TaMnC (P-62m)

TaMnC was derived from HfMnC (P-62m; itself a constructed crystal) by replacing Hf by Ta.

Method
Structure relaxed by r2SCAN in the program VASP. Relaxed separately: PBEsol (GPAW), the machine-learned potential PET-OMat-S and TM (VASP).

Computing times, on virtual CPUs of a shared Intel Xeon server
Method | k-points | One run
r2SCAN (VASP) | 6×6×10 | not given
r2SCAN (GPAW) | 6×6×10 | 3.4 min on 4 CPUs
PBEsol (GPAW) | 6×6×10 | 1.7 min on 2 CPUs
rSCAN (GPAW) | 6×6×10 | 3.1 min on 2 CPUs
TM (VASP) | 6×6×10 | not given
PET-OMat-S | n/a | under 1 s on 1 CPU
PBEsol+DMFT (w2dynamics) | 16×10×10 | not given
One run is the wall time to compute the 9-atom cell from scratch, at fixed geometry with those k-points, plus any analysis of its bands, orbitals and charges, which differs between methods. DMFT's k-points and times are for primitive cells, which can have fewer atoms, and one run covers its bands and all the iterations of its loop.

The properties listed below are for a state with no moment on Mn. The formation energy's elemental references include diamond-cubic C and antiferromagnetic fcc Mn. TM is Tao and Mo's meta-GGA, which comes from an expansion of the density matrix. The density of states is a broadened average over interpolated bands, and can be 20% or more from the value at the Fermi level itself.

Structure
The crystal is hexagonal (P-62m). Its primitive cell in extended XYZ format, in Å:
9
Lattice="-5.9439 0 0 2.972 -5.1476 0 0 0 3.0561" pbc="T T T"
C 0 0 0
C 0 -3.432 1.528
C -2.972 -1.716 1.528
Mn -4.523 0 1.528
Mn -0.71 -1.23 1.528
Mn 2.262 -3.917 1.528
Ta -2.445 0 0
Ta -1.749 -3.03 0
Ta 1.223 -2.118 0

Stability
At 0 K, PET-OMat-S finds no imaginary vibration in a supercell of 18 atoms.

Properties
Formation energy (eV/atom): r2SCAN gives −0.177, PBEsol gives −0.337, PET-OMat-S gives −0.326, TM gives −0.354
Volume per atom (Å³): r2SCAN gives 10.39, PBEsol gives 10.28, PET-OMat-S gives 10.52, TM gives 10.34
Bulk modulus (GPa): PET-OMat-S gives 319
Density of states at E_F (states/eV per atom): r2SCAN gives 0.52, PBEsol gives 0.54, TM gives 0.53

It has no band gap in r2SCAN, and the states at the Fermi level are mainly Mn d and Ta d. The hybrid HSE06 in the program VASP has no result, as it failed a test of convergence. The hybrid HSE03 in the program VASP has no result, as it failed a test of convergence. Dynamical mean-field theory (PBEsol+DMFT in w2dynamics; U = 6 eV and J = 0.76 eV on Mn d) describes the paramagnet at 600 K. Such results depend on U and J. The paramagnet is a Fermi liquid. It has a mass enhancement of 1.2 and no large unscreened d moment.